Relaxed structures from a DFT study of these cases:
- MoO2Cl2 adsorbed on a full inhibitor layer of 1-octanethiol (bound by OctSH + OH* → C8H17S* + H2O; 4.5 per nm²) on amorphous Al2O3 with 7.2 OH per nm²
- the reaction [C8H17S]* + MoO2Cl2 → Cl* + [C8H17S]MoO2Cl at a full inhibitor layer of 1-octanethiol (bound by OctSH + OH* → C8H17S* + H2O; 4.5 per nm²) on amorphous Al2O3 with 7.2 OH per nm²
- the reaction O-H* + MoO2Cl2 → O-MoO2Cl* + HCl at a full inhibitor layer of 1-octanethiol (bound by OctSH + OH* → C8H17S* + H2O; 4.5 per nm²) on amorphous Al2O3 with 7.2 OH per nm²
- MoO2Cl2 adsorbed on a full inhibitor layer of 1-octanethiol (bound by OctSH + OH* → C8H17S* + H2O; 4.5 per nm²), less one molecule per cell, on amorphous Al2O3 with 7.2 OH per nm²
- the reaction [C8H17S]* + MoO2Cl2 → Cl* + [C8H17S]MoO2Cl at a full inhibitor layer of 1-octanethiol (bound by OctSH + OH* → C8H17S* + H2O; 4.5 per nm²), less one molecule per cell, on amorphous Al2O3 with 7.2 OH per nm²
- the reaction O-H* + MoO2Cl2 → O-MoO2Cl* + HCl at a full inhibitor layer of 1-octanethiol (bound by OctSH + OH* → C8H17S* + H2O; 4.5 per nm²), less one molecule per cell, on amorphous Al2O3 with 7.2 OH per nm²

They can include metastable forms and reference structures, such as a clean host or a free molecule. Learned potentials proposed many of the starting structures, and made any amorphous part.

A slab (Al36C40H94O56S5), relaxed in r2SCAN+rVV10 with the first 52 atoms held:
231
Lattice="10.3634 0 0 -0.0736 10.699 0 0 0 35" pbc="T T F"
H 0.559 4.656 6
H 9.607 0.713 6.199
H 5.632 10.403 6.731
O 0.467 5.129 6.829
O 9.748 10.666 6.761
H 9.216 6.821 7.071
O 5.081 10.394 7.52
H 5.85 3.325 7.611
H 1.074 0.032 7.696
O 8.667 6.339 7.703
O 9.895 2.857 7.856
O 7.309 9.059 7.923
O 7.394 1.112 8.008
O 5.21 2.731 8.013
O 2.407 3.369 8.13
Al 9.449 4.684 8.081
Al 1.776 5.05 8.104
O 2.843 6.349 8.106
Al 8.641 10.293 8.097
O 1.708 0.529 8.281
Al 1.059 2.227 8.485
Al 5.694 1.061 8.626
O 7.882 4.029 8.639
O 9.609 8.793 8.656
Al 8.473 2.212 8.85
Al 5.698 9.097 8.78
Al 8.071 7.672 8.858
O 3.776 9.044 9.201
Al 3.864 3.176 9.336
O 0.419 4.942 9.326
O 9.387 0.712 9.424
Al 3.141 7.388 9.432
O 4.031 1.361 9.509
O 6.329 7.542 9.528
Al 2.936 10.63 9.5
O 5.972 10.427 9.972
Al 6.879 4.149 10.114
O 0.801 2.328 10.245
O 5.134 4.168 10.174
Al 10.305 8.272 10.16
O 1.593 7.613 10.329
O 9.011 7.104 10.36
O 7.605 2.534 10.503
O 2.728 4.054 10.619
Al 0.226 0.58 10.739
O 4.096 6.629 10.674
Al 0.954 4.024 10.781
O 1.936 10.629 10.955
O 7.274 5.504 11.122
Al 5.875 6.843 11.183
O 9.971 9.604 11.252
Al 4.009 4.947 11.604
Al 8.893 5.904 11.686
Al 5.874 10.147 11.653
O 10.051 4.527 11.909
Al 8.061 1.872 12.09
Al 1.995 7.25 12.066
O 9.74 1.268 12.222
O 6.395 8.502 12.165
O 6.855 0.662 12.542
O 2.471 5.63 12.589
O 5.246 5.976 12.633
O 0.351 7.458 12.729
Al 2.575 10.442 12.666
O 4.43 10.579 12.656
O 4.499 3.622 12.806
Al 10.105 9.118 12.903
O 2.826 8.551 12.97
O 7.715 3.205 13.184
O 2.367 1.443 13.383
O 8.625 5.918 13.434
O 0.927 10.215 13.522
Al 0.426 1.23 13.726
Al 6.083 3.506 13.758
Al 9.515 4.314 13.806
Al 3.588 2.567 13.875
Al 7.052 8.557 13.887
O 8.818 8.567 13.942
Al 5.641 0.423 14.024
O 0.146 2.892 14.242
Al 2.185 5.352 14.315
Al 5.206 6.22 14.353
Al 9.746 6.942 14.439
O 5.223 2.052 14.499
O 0.491 5.503 14.59
Al 2.991 8.247 14.719
O 6.856 10.148 14.751
O 3.473 6.527 14.882
O 6.112 7.548 14.87
O 2.786 3.777 14.951
O 6.105 4.806 14.954
O 9.574 0.813 15.092
O 8.709 4.044 15.506
S 3.943 10.089 15.618
H 2.203 3.442 15.686
Al 9.58 2.52 15.821
S 0.995 8.272 15.828
Al 8.195 10.593 15.825
Al 7.538 5.253 16.008
O 8.672 6.676 15.955
H 8.407 7.531 16.367
H 5.755 9.186 16.92
O 8.45 9.232 16.884
H 0.908 6.159 16.95
S 7.598 1.672 17.127
C 4.711 9.402 17.149
C 1.308 7.129 17.243
H 4.226 8.442 17.345
S 0.874 2.613 17.369
H 2.388 7.028 17.372
H 9.287 9.244 17.355
S 6.469 5.307 17.951
H 0.26 4.835 18.114
H 1.023 9.732 18.114
H 5.207 0.542 18.182
C 4.531 10.338 18.331
H 9.338 3.678 18.385
H 9.941 7.661 18.413
H 3.489 10.669 18.383
C 0.051 3.83 18.479
C 0.668 7.648 18.524
C 8.152 1.089 18.781
H 9.245 1.053 18.78
H 7.597 7.292 18.778
H 7.778 0.07 18.903
C 1.186 9.021 18.933
H 8.555 5.836 19.078
C 7.542 6.247 19.1
H 2.273 8.959 19.054
H 0.875 6.919 19.316
H 5.984 9.393 19.627
C 4.914 9.643 19.635
H 2.611 3.43 19.743
H 4.387 8.682 19.703
H 6.557 2.089 19.83
H 8.036 3.003 19.762
H 2.102 5.106 19.752
C 7.646 1.99 19.894
C 0.475 3.708 19.932
H 9.847 9.576 20.143
C 1.912 4.129 20.217
C 0.58 9.585 20.213
H 0.31 2.682 20.282
H 0.867 10.642 20.288
H 10.163 4.347 20.52
C 6.972 6.148 20.505
H 5.98 6.613 20.524
H 6.814 5.091 20.749
H 5.17 0.737 20.821
C 4.585 10.468 20.873
H 3.511 10.695 20.88
H 9.134 1.22 21.247
C 8.061 1.452 21.258
H 8.012 7.844 21.36
H 7.551 0.499 21.451
H 3.604 5.821 21.537
H 0.583 7.866 21.537
H 2.106 8.738 21.468
C 1.016 8.873 21.489
H 8.848 6.312 21.558
C 7.853 6.778 21.576
C 2.187 4.225 21.714
H 4.347 4.239 21.656
C 3.531 4.856 22.056
H 6.029 9.497 22.14
H 2.11 3.225 22.159
H 8.3 3.372 22.189
H 1.392 4.826 22.18
C 4.965 9.77 22.171
H 4.417 8.821 22.253
C 7.782 2.425 22.395
H 6.711 2.667 22.42
C 0.636 9.65 22.741
H 1.047 10.667 22.665
H 9.908 9.772 22.782
C 7.234 6.617 22.958
H 6.253 7.107 22.962
H 7.039 5.551 23.137
H 5.309 0.878 23.299
C 4.704 10.622 23.404
H 3.71 0.178 23.457
C 3.736 5.079 23.553
H 9.29 1.631 23.703
H 4.615 5.714 23.71
C 8.226 1.896 23.752
H 8.243 8.243 23.949
H 7.692 0.961 23.972
H 4.777 3.246 23.958
H 2.881 5.641 23.953
H 2.209 8.868 23.976
C 1.123 9.013 24.035
H 9.055 6.695 24.107
C 8.065 7.169 24.105
H 0.686 8.014 24.133
H 3.054 3.147 24.253
C 3.924 3.802 24.366
H 6.192 9.681 24.633
H 8.539 3.819 24.66
C 5.132 9.957 24.705
H 4.585 9.015 24.83
C 8.005 2.886 24.886
H 6.941 3.153 24.937
H 1.309 0.145 25.189
C 0.779 9.853 25.258
H 10.061 9.996 25.339
H 6.369 7.341 25.413
C 7.394 6.954 25.456
H 7.3 5.876 25.642
H 5.544 1.087 25.812
C 4.158 4.092 25.843
C 4.989 0.15 25.918
H 3.932 0.406 26.031
H 5.028 4.74 25.98
H 9.521 2.103 26.191
C 8.458 2.364 26.243
H 1.124 9.389 26.183
H 3.297 4.604 26.281
H 4.327 3.177 26.415
H 8.214 8.682 26.431
H 7.928 1.43 26.465
C 8.124 7.606 26.621
H 9.15 7.222 26.67
H 5.245 10.368 26.842
H 8.777 4.294 27.178
C 8.225 3.368 27.363
H 7.166 3.628 27.439
H 6.403 7.784 27.924
C 7.418 7.378 27.951
H 7.338 6.311 28.173
H 8.544 2.978 28.331
H 7.945 7.853 28.779

A slab (Al36C40Cl2H94MoO58S5), relaxed in r2SCAN+rVV10 with the first 52 atoms held:
236
Lattice="10.3634 0 0 -0.0736 10.699 0 0 0 35" pbc="T T F"
H 0.559 4.656 6
H 9.607 0.713 6.199
H 5.632 10.403 6.731
O 0.467 5.129 6.829
O 9.748 10.666 6.761
H 9.216 6.821 7.071
O 5.081 10.394 7.52
H 5.85 3.325 7.611
H 1.074 0.032 7.696
O 8.667 6.339 7.703
O 9.895 2.857 7.856
O 7.309 9.059 7.923
O 7.394 1.112 8.008
O 5.21 2.731 8.013
O 2.407 3.369 8.13
Al 9.449 4.684 8.081
Al 1.776 5.05 8.104
O 2.843 6.349 8.106
Al 8.641 10.293 8.097
O 1.708 0.529 8.281
Al 1.059 2.227 8.485
Al 5.694 1.061 8.626
O 7.882 4.029 8.639
O 9.609 8.793 8.656
Al 8.473 2.212 8.85
Al 5.698 9.097 8.78
Al 8.071 7.672 8.858
O 3.776 9.044 9.201
Al 3.864 3.176 9.336
O 0.419 4.942 9.326
O 9.387 0.712 9.424
Al 3.141 7.388 9.432
O 4.031 1.361 9.509
O 6.329 7.542 9.528
Al 2.936 10.63 9.5
O 5.972 10.427 9.972
Al 6.879 4.149 10.114
O 0.801 2.328 10.245
O 5.134 4.168 10.174
Al 10.305 8.272 10.16
O 1.593 7.613 10.329
O 9.011 7.104 10.36
O 7.605 2.534 10.503
O 2.728 4.054 10.619
Al 0.226 0.58 10.739
O 4.096 6.629 10.674
Al 0.954 4.024 10.781
O 1.936 10.629 10.955
O 7.274 5.504 11.122
Al 5.875 6.843 11.183
O 9.971 9.604 11.252
Al 4.009 4.947 11.604
Al 5.879 10.112 11.643
Al 8.887 5.917 11.682
O 10.071 4.564 11.928
Al 8.063 1.852 12.091
Al 2.021 7.244 12.073
O 9.759 1.285 12.236
O 6.394 8.462 12.191
O 6.88 0.606 12.525
O 2.49 5.621 12.619
O 5.234 5.992 12.624
O 4.427 10.567 12.616
Al 2.578 10.477 12.653
O 4.499 3.604 12.779
O 0.396 7.506 12.755
Al 10.153 9.173 12.907
O 2.822 8.563 12.978
O 2.333 1.524 13.248
O 7.67 3.134 13.21
O 8.684 6.015 13.436
O 0.955 10.271 13.551
Al 0.46 1.3 13.757
Al 6.046 3.442 13.762
Al 9.613 4.454 13.83
Al 3.561 2.573 13.863
Al 7.128 8.477 13.875
Al 5.658 0.366 13.979
O 8.878 8.634 13.956
O 0.094 2.96 14.294
Al 5.195 6.169 14.337
O 5.182 1.972 14.448
Al 2.26 5.299 14.368
Al 9.856 7.036 14.449
O 0.569 5.567 14.613
Al 2.948 8.213 14.721
O 6.874 10.058 14.709
O 6.021 4.739 14.933
O 3.51 6.535 14.891
O 6.47 7.221 14.869
O 2.891 3.769 15.028
O 9.499 0.891 15.06
O 8.626 4.254 15.421
S 4.213 9.821 15.531
Al 9.258 2.618 15.655
Al 7.456 5.61 15.769
S 0.993 8.431 15.834
Al 8.188 10.575 15.762
O 8.848 6.794 15.987
Cl 2.079 1.284 16.38
H 8.601 7.66 16.384
S 7.407 1.704 16.923
H 5.656 8.472 16.912
O 8.451 9.32 16.927
O 4.825 3.153 16.964
H 0.932 6.346 17.015
Mo 3.18 3.379 17.074
C 5.086 9.386 17.082
H 5.78 10.218 17.206
C 1.211 7.355 17.308
S 0.251 3.294 17.521
O 2.94 5.008 17.472
H 2.271 7.342 17.549
H 9.225 9.415 17.486
S 6.381 5.577 17.782
H 3.241 9.888 18.04
H 0.599 9.936 18.116
H 0.353 2.223 18.324
H 8.551 4.183 18.31
H 9.845 5.366 18.292
H 9.692 7.665 18.319
C 4.138 9.31 18.27
H 3.833 8.27 18.432
C 0.395 7.815 18.51
C 9.594 4.348 18.592
C 7.796 1.293 18.671
H 7.167 7.704 18.689
H 7.522 0.243 18.792
H 8.874 1.359 18.834
C 0.677 9.242 18.965
C 7.11 6.671 19.05
H 5.153 0.207 19.32
Cl 3.027 2.451 19.254
H 8.132 6.356 19.286
H 0.654 7.129 19.322
H 1.721 9.296 19.265
H 5.969 2.121 19.46
C 4.749 9.886 19.542
H 7.323 3.199 19.594
C 7.042 2.148 19.679
H 5.639 9.317 19.836
H 9.115 9.722 19.831
H 1.578 4.694 19.933
C 9.86 4.085 20.066
H 5.249 6.961 20.081
C 10.174 9.736 20.121
H 9.881 3.002 20.241
H 0.137 0.088 20.315
C 6.254 6.59 20.312
H 2.848 10.455 20.326
H 8.988 4.445 20.619
H 6.122 5.537 20.589
C 0.753 4.722 20.653
C 3.751 9.954 20.691
H 0.548 5.777 20.855
H 3.446 8.943 20.996
H 6.938 0.575 21.115
C 7.305 1.606 21.082
H 10.017 7.899 21.212
H 7.083 8.386 21.157
H 8.387 1.538 21.253
C -0.039 8.932 21.408
H 4.665 1.023 21.508
C 6.835 7.369 21.486
H 1.652 3.072 21.68
H 1.019 8.89 21.7
H 7.788 6.919 21.799
C 4.324 0.054 21.881
H 5.731 2.857 21.892
C 1.193 4.031 21.942
H 2.899 5.342 22.125
C 6.674 2.408 22.226
H 7.65 4.342 22.151
H 8.469 9.666 22.191
H 4.936 7.881 22.334
H 5.122 10.269 22.337
H 2.384 0.753 22.427
H 10.203 0.842 22.488
H 0.309 3.798 22.55
C 9.482 9.475 22.559
C 5.885 7.454 22.677
C 7.566 3.485 22.83
C 2.151 4.875 22.78
C 3.248 0.297 22.925
H 8.579 3.083 22.948
H 0.792 6.553 22.937
H 6.402 1.713 23.028
H 5.647 6.442 23.031
C 10.082 0.04 23.226
H 9.376 8.7 23.328
H 2.82 10.036 23.327
H 2.709 4.232 23.47
H 6.74 9.268 23.454
C 1.427 5.944 23.593
H 0.643 10.544 23.623
H 4.064 2.141 23.656
H 3.017 7.38 23.652
C 6.418 8.292 23.834
H 8.171 0.733 23.989
C 3.69 1.198 24.071
H 6.088 4.438 24.084
H 8.234 5.789 24.114
C 7.08 3.978 24.185
H 7.32 7.824 24.246
H 0.746 5.449 24.296
C 9.176 0.511 24.355
C 2.367 6.858 24.361
H 4.53 9.03 24.546
H 4.54 0.74 24.591
H 1.742 2.005 24.571
H 0.994 8.514 24.627
H 9.563 1.412 24.836
C 8.047 4.969 24.819
H 6.948 3.119 24.856
H 9.014 4.472 24.962
H 3.032 6.247 24.984
C 5.412 8.519 24.952
C 2.573 1.491 25.064
H 9.006 10.436 25.122
C 1.635 7.869 25.233
H 5.047 7.556 25.33
H 2.174 0.569 25.498
H 6.361 10.286 25.721
H 2.331 8.509 25.779
H 2.918 2.125 25.883
H 6.6 6.041 26.023
H 0.998 7.366 25.965
C 7.557 5.528 26.146
C 5.976 9.335 26.107
H 6.84 8.809 26.53
H 8.265 6.243 26.569
H 4.097 10.164 26.799
H 7.411 4.73 26.877
C 4.946 9.601 27.196
H 4.558 8.665 27.605
H 5.368 10.176 28.022

A slab (Al36C40ClH93MoO58S5), relaxed in r2SCAN+rVV10 with the first 52 atoms held:
234
Lattice="10.3634 0 0 -0.0736 10.699 0 0 0 35" pbc="T T F"
H 0.559 4.656 6
H 9.607 0.713 6.199
H 5.632 10.403 6.731
O 0.467 5.129 6.829
O 9.748 10.666 6.761
H 9.216 6.821 7.071
O 5.081 10.394 7.52
H 5.85 3.325 7.611
H 1.074 0.032 7.696
O 8.667 6.339 7.703
O 9.895 2.857 7.856
O 7.309 9.059 7.923
O 7.394 1.112 8.008
O 5.21 2.731 8.013
O 2.407 3.369 8.13
Al 9.449 4.684 8.081
Al 1.776 5.05 8.104
O 2.843 6.349 8.106
Al 8.641 10.293 8.097
O 1.708 0.529 8.281
Al 1.059 2.227 8.485
Al 5.694 1.061 8.626
O 7.882 4.029 8.639
O 9.609 8.793 8.656
Al 8.473 2.212 8.85
Al 5.698 9.097 8.78
Al 8.071 7.672 8.858
O 3.776 9.044 9.201
Al 3.864 3.176 9.336
O 0.419 4.942 9.326
O 9.387 0.712 9.424
Al 3.141 7.388 9.432
O 4.031 1.361 9.509
O 6.329 7.542 9.528
Al 2.936 10.63 9.5
O 5.972 10.427 9.972
Al 6.879 4.149 10.114
O 0.801 2.328 10.245
O 5.134 4.168 10.174
Al 10.305 8.272 10.16
O 1.593 7.613 10.329
O 9.011 7.104 10.36
O 7.605 2.534 10.503
O 2.728 4.054 10.619
Al 0.226 0.58 10.739
O 4.096 6.629 10.674
Al 0.954 4.024 10.781
O 1.936 10.629 10.955
O 7.274 5.504 11.122
Al 5.875 6.843 11.183
O 9.971 9.604 11.252
Al 4.009 4.947 11.604
Al 5.885 10.128 11.64
Al 8.89 5.908 11.682
O 10.052 4.532 11.91
Al 8.063 1.873 12.087
Al 1.993 7.238 12.083
O 9.747 1.278 12.226
O 6.4 8.489 12.168
O 6.869 0.646 12.521
O 2.46 5.608 12.602
O 5.253 5.979 12.638
O 4.43 10.572 12.604
O 0.349 7.469 12.742
Al 2.582 10.442 12.662
O 4.484 3.643 12.814
Al 10.106 9.131 12.908
O 2.811 8.546 12.999
O 7.719 3.207 13.182
O 2.367 1.464 13.362
O 8.632 5.934 13.429
O 0.933 10.226 13.524
Al 0.453 1.247 13.714
Al 6.083 3.526 13.746
Al 9.533 4.339 13.793
Al 3.578 2.59 13.901
Al 7.044 8.554 13.895
Al 5.634 0.424 13.971
O 8.814 8.589 13.951
O 0.164 2.909 14.253
Al 2.196 5.285 14.344
O 5.243 2.05 14.432
Al 5.196 6.223 14.358
Al 9.751 6.957 14.438
O 0.499 5.514 14.594
O 6.841 10.158 14.738
Al 2.959 8.222 14.753
O 3.459 6.515 14.865
O 6.099 7.552 14.89
O 6.112 4.815 14.968
O 9.592 0.827 15.092
O 2.816 3.743 15.069
O 8.721 4.069 15.486
S 3.917 10.136 15.513
Al 9.552 2.539 15.772
Al 8.192 10.596 15.793
O 8.643 6.7 15.94
S 0.957 8.286 15.883
Al 7.547 5.26 16.028
H 8.381 7.561 16.342
O 4.497 2.551 16.856
H 0.856 6.133 16.944
O 8.386 9.249 16.878
H 5.516 9.066 16.952
S 7.644 1.725 17.073
Mo 3.183 3.563 17.127
C 4.817 9.894 17.086
H 5.454 0.126 17.189
O 3.63 5.184 17.231
C 1.147 7.121 17.305
H 9.172 9.267 17.429
S 0.818 2.634 17.453
H 2.204 7.09 17.569
S 6.715 5.035 18.079
H 2.994 10.36 18.104
H 9.601 7.435 18.249
H 3.507 8.687 18.288
H 0.576 9.648 18.281
C 3.869 9.72 18.255
H 9.356 3.786 18.48
C 0.296 7.519 18.508
H 0.494 4.676 18.665
H 7.248 7.336 18.702
H 7.549 0.091 18.81
C 7.953 1.105 18.777
C 0.044 3.69 18.768
H 9.031 1.036 18.942
C 0.617 8.895 19.08
C 7.199 6.376 19.225
H 0.472 6.764 19.282
H 1.655 8.894 19.412
H 5.004 0.417 19.461
H 6.235 2.147 19.542
Cl 3.3 3.221 19.451
H 8.194 6.163 19.631
C 4.521 10.106 19.575
C 7.281 1.982 19.818
H 7.727 2.979 19.82
H 5.367 9.443 19.795
H 9.039 9.295 19.947
H 5.22 6.778 19.974
H 0.988 2.362 20.181
C 0.236 3.152 20.191
C 10.097 9.337 20.242
C 6.185 6.434 20.365
H 2.631 10.647 20.428
H 9.672 2.694 20.541
H -0.053 10.391 20.453
H 1.393 4.903 20.65
H 6.011 5.418 20.742
C 3.541 10.12 20.743
H 3.234 9.097 20.997
H 6.877 8.33 21.116
H 6.819 0.386 21.164
C 7.357 1.339 21.197
C 0.689 4.242 21.168
H 9.981 7.487 21.333
H 8.397 1.084 21.438
H 10.199 4.863 21.464
C 6.657 7.327 21.505
C 10.278 8.525 21.521
H 4.488 1.128 21.661
H 0.979 8.495 21.793
H 7.612 6.94 21.884
C 4.169 0.127 21.968
H 5.87 2.707 21.958
H 2.088 2.892 22.048
H 7.947 4.032 22.043
C 6.789 2.221 22.307
H 4.741 7.898 22.314
H 8.444 9.284 22.335
H 4.994 10.312 22.328
C 1.405 3.676 22.393
H 2.865 5.243 22.438
H 10.254 0.415 22.592
H 2.247 0.71 22.691
C 5.677 7.447 22.668
C 9.459 9.076 22.688
C 7.75 3.283 22.821
H 8.716 2.812 23.046
H 5.411 6.444 23.028
C 3.161 0.26 23.093
H 0.687 3.188 23.065
H 6.491 1.59 23.152
C 2.216 4.721 23.153
H 0.644 6.207 23.275
C 10.02 10.331 23.343
H 9.352 8.303 23.458
H 6.532 9.26 23.453
H 2.798 9.963 23.454
H 2.73 7.402 23.794
C 6.242 8.268 23.821
H 0.642 10.107 23.757
H 4 2.072 23.876
H 2.888 4.215 23.858
H 6.292 4.49 23.858
C 1.386 5.734 23.931
H 8.476 5.721 23.942
H 8.205 0.426 24.06
C 7.234 3.97 24.078
H 7.172 7.802 24.168
C 3.652 1.106 24.26
C 9.192 0.161 24.449
C 2.246 6.808 24.579
H 4.528 0.63 24.716
C 8.237 4.942 24.678
H 0.817 5.209 24.707
H 4.387 8.946 24.676
H 6.988 3.202 24.824
H 9.613 1.05 24.925
H 1.722 1.863 24.883
H 9.173 4.405 24.858
H 0.636 8.196 25.016
C 5.304 8.444 25.004
H 3.062 6.322 25.127
H 8.969 10.104 25.225
C 2.575 1.332 25.313
H 4.989 7.462 25.377
C 1.476 7.718 25.525
H 2.202 0.383 25.707
H 6.821 6.118 25.826
H 6.291 10.197 25.765
H 2.113 8.506 25.931
C 7.761 5.58 25.974
C 5.93 9.234 26.147
H 2.947 1.922 26.154
H 8.493 6.29 26.365
H 1.072 7.151 26.368
H 6.817 8.701 26.507
H 7.588 4.82 26.74
H 4.099 10.055 26.965
C 4.96 9.469 27.297
H 4.582 8.523 27.691
H 5.432 10.009 28.12

A slab (Al36C40H94O56S5), relaxed in r2SCAN+rVV10 with the first 52 atoms held:
231
Lattice="10.3634 0 0 -0.0736 10.699 0 0 0 35" pbc="T T F"
H 0.559 4.656 6
H 9.607 0.713 6.199
H 5.632 10.403 6.731
O 0.467 5.129 6.829
O 9.748 10.666 6.761
H 9.216 6.821 7.071
O 5.081 10.394 7.52
H 5.85 3.325 7.611
H 1.074 0.032 7.696
O 8.667 6.339 7.703
O 9.895 2.857 7.856
O 7.309 9.059 7.923
O 7.394 1.112 8.008
O 5.21 2.731 8.013
O 2.407 3.369 8.13
Al 9.449 4.684 8.081
Al 1.776 5.05 8.104
O 2.843 6.349 8.106
Al 8.641 10.293 8.097
O 1.708 0.529 8.281
Al 1.059 2.227 8.485
Al 5.694 1.061 8.626
O 7.882 4.029 8.639
O 9.609 8.793 8.656
Al 8.473 2.212 8.85
Al 5.698 9.097 8.78
Al 8.071 7.672 8.858
O 3.776 9.044 9.201
Al 3.864 3.176 9.336
O 0.419 4.942 9.326
O 9.387 0.712 9.424
Al 3.141 7.388 9.432
O 4.031 1.361 9.509
O 6.329 7.542 9.528
Al 2.936 10.63 9.5
O 5.972 10.427 9.972
Al 6.879 4.149 10.114
O 0.801 2.328 10.245
O 5.134 4.168 10.174
Al 10.305 8.272 10.16
O 1.593 7.613 10.329
O 9.011 7.104 10.36
O 7.605 2.534 10.503
O 2.728 4.054 10.619
Al 0.226 0.58 10.739
O 4.096 6.629 10.674
Al 0.954 4.024 10.781
O 1.936 10.629 10.955
O 7.274 5.504 11.122
Al 5.875 6.843 11.183
O 9.971 9.604 11.252
Al 4.009 4.947 11.604
Al 5.878 10.142 11.644
Al 8.892 5.905 11.683
O 10.047 4.528 11.907
Al 8.065 1.874 12.089
Al 1.994 7.251 12.073
O 9.742 1.271 12.219
O 6.397 8.502 12.169
O 6.853 0.666 12.532
O 2.47 5.626 12.588
O 5.245 5.978 12.638
O 4.424 10.588 12.614
O 0.348 7.463 12.737
Al 2.573 10.439 12.665
O 4.513 3.62 12.799
Al 10.102 9.126 12.908
O 2.818 8.544 12.996
O 7.732 3.209 13.193
O 2.361 1.452 13.351
O 8.619 5.918 13.433
O 0.926 10.219 13.529
Al 0.429 1.24 13.719
Al 6.091 3.509 13.756
Al 9.496 4.31 13.803
Al 3.595 2.558 13.854
Al 7.041 8.564 13.896
O 8.81 8.57 13.943
Al 5.631 0.425 13.991
O 0.142 2.903 14.24
Al 2.18 5.327 14.311
Al 5.205 6.217 14.36
Al 9.738 6.946 14.433
O 5.233 2.051 14.49
O 0.487 5.51 14.585
Al 2.981 8.22 14.749
O 6.845 10.165 14.75
O 2.777 3.748 14.936
O 3.466 6.5 14.893
O 6.085 7.563 14.877
O 6.123 4.807 14.954
O 9.56 0.823 15.072
O 8.728 4.048 15.543
S 3.928 10.122 15.52
H 2.181 3.318 15.617
Al 9.602 2.517 15.833
Al 8.188 10.608 15.816
O 8.641 6.686 15.944
S 0.997 8.263 15.903
Al 7.537 5.249 16.038
H 8.381 7.549 16.345
H 0.948 6.041 16.767
O 8.468 9.25 16.871
H 5.417 8.908 16.964
C 4.842 9.829 17.077
H 5.54 10.668 17.112
S 7.67 1.695 17.172
S 1.045 2.275 17.223
C 1.226 6.991 17.22
H 9.36 9.244 17.234
H 2.285 6.959 17.49
S 6.384 5.288 17.95
H 1.578 4.485 17.993
H 9.7 7.472 18.126
H 3.055 10.479 18.077
C 3.934 9.865 18.294
C 0.989 3.669 18.411
C 0.357 7.25 18.441
H 10.318 4.016 18.497
H 3.568 8.86 18.526
H 7.343 7.419 18.637
H 9.326 0.877 18.731
C 8.25 1.06 18.795
H 0.981 9.277 18.914
H 7.75 0.103 18.954
H 0.282 6.302 18.983
C 7.137 6.467 19.134
H 5.118 0.75 19.202
C 0.859 8.306 19.414
H 8.086 6.064 19.499
C 4.652 10.467 19.495
H 2.569 2.941 19.676
H 8.499 2.953 19.79
C 1.548 3.323 19.783
H 1.858 8.019 19.767
H 5.521 9.856 19.771
C 7.929 2.028 19.921
H 6.873 2.315 19.872
H 5.239 7.095 19.924
H 2.087 5.368 20.144
H 0.954 2.523 20.243
C 6.18 6.674 20.302
H 9.331 8.86 20.284
H 2.875 0.418 20.351
C 10.292 8.446 20.614
C 1.539 4.569 20.661
H 5.926 5.696 20.729
C 3.728 10.635 20.688
H 0.504 4.925 20.757
H 10.068 7.444 21.006
H 6.992 8.557 20.98
H 3.433 9.65 21.07
H 7.729 0.401 21.292
C 8.227 1.379 21.269
H 9.302 1.17 21.35
H 4.677 1.751 21.422
C 6.747 7.571 21.396
H 0.7 10.311 21.364
C 0.499 9.299 21.737
C 4.409 0.76 21.811
H 7.698 7.154 21.751
H 8.417 4.158 21.869
H 3.161 4.078 21.998
H 1.472 8.892 22.04
H 5.348 0.3 22.143
C 2.119 4.417 22.058
H 4.856 8.177 22.235
H 2.662 6.484 22.322
H 6.704 2.41 22.383
C 7.772 2.184 22.481
H 2.529 1.365 22.649
H 1.572 3.64 22.606
C 5.803 7.741 22.58
C 8.532 3.481 22.725
H 1.004 6.111 22.744
H 8.965 9.723 22.664
H 9.606 3.265 22.805
C 2.032 5.735 22.82
C 3.469 0.916 22.995
H 5.55 6.75 22.983
C 9.96 9.376 22.96
H 6.615 9.6 23.311
H 7.867 1.556 23.375
H 9.817 8.366 23.368
H 3.126 10.62 23.371
H 8.802 6.144 23.528
H 0.35 0.597 23.637
C 6.38 8.6 23.698
H 4.296 2.745 23.763
H 7 4.45 23.885
C 8.059 4.181 23.993
H 7.337 8.176 24.023
C 0.149 10.287 24.048
C 4.034 1.748 24.136
C 2.408 5.654 24.292
H 1.154 9.948 24.322
H 9.92 5.151 24.438
H 3.471 5.4 24.398
C 8.862 5.423 24.351
H 4.972 1.299 24.483
H 2.684 7.764 24.579
H 4.516 9.207 24.585
H 8.105 3.472 24.83
H 1.855 4.832 24.765
H 1.054 7.206 24.89
C 5.453 8.729 24.898
H 2.123 2.336 24.971
C 2.111 6.95 25.036
H 8.632 10.693 25.045
H 5.176 7.727 25.249
C 3.058 1.874 25.298
C 9.637 10.344 25.289
C 8.395 6.073 25.646
H 7.34 6.353 25.587
H 2.808 0.891 25.706
H 9.535 9.354 25.741
H 6.313 10.523 25.705
H 8.966 6.976 25.875
H 10.125 0.316 26.044
H 3.465 2.481 26.109
C 6.052 9.518 26.054
H 6.995 9.05 26.358
H 8.507 5.387 26.489
C 2.414 6.868 26.524
H 3.462 6.611 26.698
H 1.803 6.099 27.003
H 2.218 7.815 27.029
H 4.168 10.08 26.967
C 5.116 9.617 27.25
H 4.89 8.627 27.652
H 5.55 10.213 28.054
